Relaxed structures: Fm-3m LaBi(100) on R3m Ga3PO7(11-20)

3 cells of LaBi(100) on 2 of Ga3PO7(11-20), with [001] along [1-102]; the film is strained by −2.8% and −4.2% in the plane and +0.3% along its normal. The learned potential PET-MAD placed the film on the substrate, for up to three pairs of terminations. DFT then relaxed up to 6 Å on each side of the interface, with the rest of the substrate held and the rest of the film rigid, and the same atoms of each slab alone.

The interface (12 Bi, 30 Ga, 12 La, 70 O and 10 P atoms), relaxed in r2SCAN+rVV10:
134
Lattice="-2.1013 6.041 0 -8.0555 -6.041 0 0 0 44.8" pbc="T T F"
O -9.889 -0.449 6.768
O -4.811 -0.449 6.768
O -5.527 -3.869 7.088
O -2.55 2.172 7.088
Ga -6.077 0.81 7.244
Ga -0.999 0.81 7.244
O -7.478 -2.268 7.536
O -4.5 3.773 7.536
P -6.623 -3.423 8.098
Ga -8.656 -0.84 8.097
Ga -3.578 -0.84 8.097
P -3.646 2.618 8.098
O -7.708 -4.534 8.39
O -4.731 1.507 8.39
O -7.094 0.136 8.611
O -2.016 0.136 8.611
O -6.046 -3.177 9.491
O -3.069 2.864 9.491
O -9.592 -0.974 9.781
O -4.514 -0.974 9.781
Ga -5.839 0.369 10.002
Ga -0.76 0.369 10.002
Ga -4.837 -2.581 10.768
Ga -1.86 3.46 10.768
O -8.68 -4.021 10.862
O -5.703 2.02 10.862
O -6.979 -0.543 11.13
O -1.901 -0.543 11.13
Ga -7.51 -3.8 12.335
O -5.889 -2.884 12.335
O -8.58 -1.952 12.335
O -3.501 -1.952 12.335
P -7.884 -0.54 12.335
P -2.805 -0.54 12.335
O -9.015 0.465 12.335
O -3.936 0.465 12.335
Ga -4.533 2.241 12.335
O -2.912 3.157 12.335
O -7.052 -0.502 13.598
O -1.974 -0.502 13.598
O -8.64 -4.032 13.833
O -5.663 2.009 13.833
Ga -4.822 -2.622 13.873
Ga -1.845 3.419 13.873
Ga -5.872 0.398 14.741
Ga -0.794 0.398 14.741
O -9.691 -1.011 14.781
O -4.612 -1.011 14.781
O -6.001 -3.523 15.016
O -3.024 2.518 15.016
O -7.529 -4.973 16.28
P -6.833 -3.56 16.28
O -7.964 -2.556 16.28
Ga -8.561 -0.78 16.28
Ga -3.482 -0.78 16.28
O -6.94 0.136 16.28
O -1.861 0.136 16.28
O -4.552 1.068 16.28
P -3.856 2.481 16.28
O -4.987 3.486 16.28
O -6.001 -3.523 17.543
O -3.024 2.518 17.543
O -9.691 -1.011 17.778
O -4.612 -1.011 17.778
Ga -5.872 0.398 17.818
Ga -0.794 0.398 17.818
O -8.64 -4.032 18.727
Ga -4.822 -2.622 18.686
O -5.663 2.009 18.727
Ga -1.845 3.419 18.686
O -7.052 -0.502 18.961
O -1.974 -0.502 18.961
Ga -7.51 -3.8 20.225
O -5.889 -2.884 20.225
O -8.58 -1.952 20.225
O -3.501 -1.952 20.225
P -7.884 -0.54 20.225
P -2.805 -0.54 20.225
O -9.015 0.465 20.225
O -3.936 0.465 20.225
Ga -4.533 2.241 20.225
O -2.912 3.157 20.225
O -7.035 -0.512 21.48
O -1.984 -0.502 21.502
O -8.676 -4.046 21.691
O -5.636 2.01 21.72
Ga -4.824 -2.654 21.757
Ga -1.855 3.414 21.78
Ga -5.84 0.377 22.59
Ga -0.803 0.412 22.645
O -4.606 -1.068 22.7
O -9.709 -0.999 22.662
O -6.038 -3.618 22.789
O -2.935 2.528 23.042
P -6.814 -3.543 24.099
O -7.949 -2.542 24.067
Ga -8.579 -0.803 24.147
O -6.948 0.082 24.107
O -4.614 1.063 24.105
O -7.562 -4.932 24.172
Ga -3.449 -0.854 24.178
O -1.827 0.054 24.204
P -3.821 2.429 24.27
O -4.941 3.449 24.305
O -5.888 -3.38 25.286
Ga -5.849 0.378 25.561
O -3.085 2.302 25.585
O -4.45 -0.857 25.732
Ga -0.743 0.39 25.734
O -9.45 -0.847 25.77
La -5.136 -2.472 27.298
La -3.163 1.433 27.797
Bi -8.109 -3.819 27.889
La -9.207 -0.831 28.037
Bi -2.121 -1.549 28.052
Bi -6.304 0.589 28.125
Bi -5.153 -2.705 31.206
La -8.155 -3.771 31.322
Bi -3.161 1.343 31.293
La -4.218 4.351 31.32
Bi -9.185 -0.745 31.376
La -6.17 0.314 31.397
Bi -8.17 -3.721 34.637
Bi -6.186 0.307 34.637
Bi -4.201 4.334 34.637
La -5.133 -2.715 34.671
La -9.219 -0.701 34.671
La -3.149 1.312 34.671
La -8.169 -3.714 37.862
La -6.184 0.313 37.862
La -4.199 4.34 37.862
Bi -5.134 -2.708 37.998
Bi -9.22 -0.695 37.998
Bi -3.149 1.319 37.998

The strained slab of Fm-3m LaBi(100) alone (12 Bi and 12 La atoms), relaxed in r2SCAN+rVV10:
24
Lattice="-2.1013 6.041 0 -8.0555 -6.041 0 0 0 23.04" pbc="T T F"
Bi -8.176 -3.8 6.448
Bi -6.192 0.227 6.448
Bi -4.207 4.254 6.448
La -5.141 -2.794 6.623
La -9.227 -0.78 6.623
La -3.156 1.234 6.623
La -8.177 -3.802 9.845
La -6.192 0.225 9.845
La -4.207 4.252 9.845
Bi -5.141 -2.796 9.885
Bi -9.227 -0.782 9.885
Bi -3.156 1.232 9.885
Bi -8.177 -3.805 13.177
La -5.14 -2.799 13.21
La -9.226 -0.786 13.21
Bi -6.192 0.222 13.177
La -3.155 1.228 13.21
Bi -4.207 4.25 13.177
La -8.175 -3.799 16.401
La -6.19 0.228 16.401
La -4.205 4.256 16.401
Bi -5.14 -2.793 16.538
Bi -9.226 -0.779 16.538
Bi -3.156 1.235 16.538

The interface (12 Bi, 30 Ga, 12 La, 70 O and 10 P atoms), relaxed in r2SCAN+rVV10:
134
Lattice="-2.1013 6.041 0 -8.0555 -6.041 0 0 0 44.8" pbc="T T F"
O -9.192 -0.883 6.709
O -4.114 -0.883 6.709
O -6.218 -3.358 7.053
Ga -4.708 -2.436 7.114
O -3.241 2.683 7.053
Ga -1.731 3.604 7.114
O -8.33 -2.74 8.303
O -5.353 3.301 8.303
P -7.002 -3.528 8.404
Ga -8.475 -0.499 8.405
Ga -3.397 -0.499 8.405
O -6.841 0.133 8.43
O -1.763 0.133 8.43
P -4.025 2.513 8.404
O -7.435 -4.962 8.53
O -4.458 1.079 8.53
O -6.146 -3.065 9.546
O -3.169 2.976 9.546
O -9.595 -0.989 9.896
O -4.516 -0.989 9.896
Ga -5.859 0.363 9.919
Ga -0.781 0.363 9.919
Ga -4.802 -2.57 10.831
Ga -1.825 3.471 10.831
O -8.673 -4.024 10.853
O -5.696 2.017 10.853
O -7.01 -0.51 11.126
O -1.932 -0.51 11.126
Ga -7.51 -3.8 12.355
O -5.889 -2.884 12.355
O -8.58 -1.952 12.355
O -3.501 -1.952 12.355
P -7.884 -0.54 12.355
P -2.805 -0.54 12.355
O -9.015 0.465 12.355
O -3.936 0.465 12.355
Ga -4.533 2.241 12.355
O -2.912 3.157 12.355
O -7.052 -0.502 13.618
O -1.974 -0.502 13.618
O -8.64 -4.032 13.853
Ga -4.822 -2.622 13.893
O -5.663 2.009 13.853
Ga -1.845 3.419 13.893
O -9.691 -1.011 14.802
O -4.612 -1.011 14.802
Ga -5.872 0.398 14.762
Ga -0.794 0.398 14.762
O -6.001 -3.523 15.037
O -3.024 2.518 15.037
O -7.529 -4.973 16.3
P -6.833 -3.56 16.3
O -7.964 -2.556 16.3
Ga -8.561 -0.78 16.3
Ga -3.482 -0.78 16.3
O -6.94 0.136 16.3
O -1.861 0.136 16.3
O -4.552 1.068 16.3
P -3.856 2.481 16.3
O -4.987 3.486 16.3
O -6.001 -3.523 17.564
O -3.024 2.518 17.564
O -9.691 -1.011 17.798
O -4.612 -1.011 17.798
Ga -5.872 0.398 17.838
Ga -0.794 0.398 17.838
O -8.64 -4.032 18.747
Ga -4.822 -2.622 18.707
O -5.663 2.009 18.747
Ga -1.845 3.419 18.707
O -7.052 -0.502 18.982
O -1.974 -0.502 18.982
Ga -7.51 -3.8 20.245
O -5.889 -2.884 20.245
O -8.58 -1.952 20.245
O -3.501 -1.952 20.245
P -7.884 -0.54 20.245
P -2.805 -0.54 20.245
O -9.015 0.465 20.245
O -3.936 0.465 20.245
Ga -4.533 2.241 20.245
O -2.912 3.157 20.245
O -7.037 -0.485 21.52
O -1.942 -0.536 21.472
O -8.679 -4.046 21.704
Ga -4.793 -2.561 21.758
O -5.642 2.038 21.768
Ga -1.83 3.428 21.784
O -9.663 -0.989 22.646
Ga -5.781 0.394 22.637
O -4.513 -0.959 22.683
Ga -0.918 0.37 22.73
O -2.9 2.454 23.035
O -6.039 -3.049 23.101
O -7.586 -4.849 23.881
Ga -8.499 -0.369 23.968
O -6.897 0.589 24.1
P -6.986 -3.484 24.179
O -1.797 -0.206 24.205
O -8.154 -2.474 24.328
Ga -3.44 -0.882 24.297
P -3.682 2.307 24.318
O -5.02 3.108 24.26
O -4.243 0.905 24.541
Ga -6.453 2.303 25.394
O -4.556 -1.713 25.547
O -6.316 -3.65 25.559
O -2.855 2.778 25.559
O -9.186 -0.591 25.678
Ga -9.24 -2.403 25.939
La -5.161 -1.476 27.64
La -9.351 0.542 27.632
Bi -6.255 1.499 28.002
Bi -2.157 -0.498 28.134
La -3.241 2.501 28.218
Bi -8.22 -2.497 28.362
Bi -5.34 -1.472 31.371
La -2.279 -0.488 31.425
Bi -9.391 0.534 31.41
La -6.397 1.546 31.445
Bi -3.343 2.529 31.497
La -8.354 -2.489 31.579
Bi -8.363 -2.491 34.781
La -5.325 -1.485 34.815
Bi -2.292 -0.477 34.781
La -9.412 0.529 34.815
Bi -6.378 1.536 34.781
La -3.341 2.542 34.815
La -8.361 -2.485 38.006
La -2.29 -0.471 38.006
La -6.376 1.542 38.006
Bi -5.326 -1.479 38.142
Bi -9.412 0.535 38.142
Bi -3.342 2.549 38.142
